Relaxed surfaces of PbO (Pbcm)

Miller indices refer to the conventional cell with roughly a = 5.9 Å, b = 5.5 Å, c = 4.8 Å. A slab's termination, or an adsorbate's site, needn't be the most stable one. Unless it was free, the lattice is the bulk crystal's, which may come from another functional.

A (100) slab (8 O and 8 Pb atoms), relaxed in RPBE:
16
Lattice="4.7062 0 0 0 5.5088 0 0 0 23.1249" pbc="T T F"
Pb 1.177 2.8 5.841
Pb 3.53 5.463 5.841
O 3.53 3.232 6.43
O 1.177 5.031 6.43
O 3.53 0.478 8.058
O 1.177 2.277 8.058
Pb 1.177 0.046 8.646
Pb 3.53 2.709 8.646
Pb 1.177 2.8 14.479
Pb 3.53 5.463 14.479
O 3.53 3.232 15.066
O 1.177 5.031 15.066
O 3.53 0.478 16.695
O 1.177 2.277 16.695
Pb 1.177 0.046 17.283
Pb 3.53 2.709 17.283

A (100) slab with H added as an adsorbate (1 H, 16 O and 16 Pb atoms), relaxed in RPBE with the first 16 atoms held:
33
Lattice="4.7062 5.5088 0 -4.7062 5.5088 0 0 0 23.1249" pbc="T T F"
Pb 1.177 2.8 4.591
Pb -1.177 5.463 4.591
Pb 3.53 5.463 4.591
Pb 1.177 8.309 4.591
O -1.177 3.232 5.18
O -3.53 5.031 5.18
O 1.177 5.031 5.18
O -1.177 8.741 5.18
O 1.177 2.277 6.808
O -1.177 5.987 6.808
O 3.53 5.987 6.808
O 1.177 7.785 6.808
Pb -1.177 2.709 7.396
Pb -3.53 5.555 7.396
Pb 1.177 5.555 7.396
Pb -1.177 8.218 7.396
Pb 1.179 7.988 12.525
Pb 1.181 2.41 12.61
Pb -1.133 5.038 12.845
Pb 3.501 5.077 12.828
O -1.145 8.29 13.223
O -1.142 2.764 13.322
O 1.208 4.525 13.36
O -3.504 4.611 13.406
O 1.177 7.219 14.644
O 1.367 1.721 14.867
O -1.141 5.489 15.081
O 3.555 5.499 15.066
H 0.982 2.416 15.45
Pb -0.958 7.766 15.481
Pb -1.485 2.228 15.562
Pb -3.54 5.016 15.644
Pb 1.144 5.016 15.688

A (100) slab (16 O and 16 Pb atoms), relaxed in RPBE with the first 16 atoms held:
32
Lattice="4.7062 5.5088 0 -4.7062 5.5088 0 0 0 23.1249" pbc="T T F"
Pb 1.177 2.8 4.591
Pb -1.177 5.463 4.591
Pb 3.53 5.463 4.591
Pb 1.177 8.309 4.591
O -1.177 3.232 5.18
O -3.53 5.031 5.18
O 1.177 5.031 5.18
O -1.177 8.741 5.18
O 1.177 2.277 6.808
O -1.177 5.987 6.808
O 3.53 5.987 6.808
O 1.177 7.785 6.808
Pb -1.177 2.709 7.396
Pb -3.53 5.555 7.396
Pb 1.177 5.555 7.396
Pb -1.177 8.218 7.396
Pb 1.192 7.847 12.747
Pb 1.19 2.333 12.752
Pb -1.161 4.997 12.755
Pb 3.543 4.995 12.753
O -1.158 2.765 13.343
O -3.512 4.563 13.345
O 1.195 4.561 13.344
O -1.157 8.271 13.339
O 1.195 1.812 14.967
O -1.16 5.518 14.97
O 3.546 5.518 14.967
O 1.193 7.314 14.961
Pb -1.166 2.24 15.557
Pb -3.513 5.094 15.56
Pb 1.193 5.084 15.559
Pb -1.155 7.75 15.555
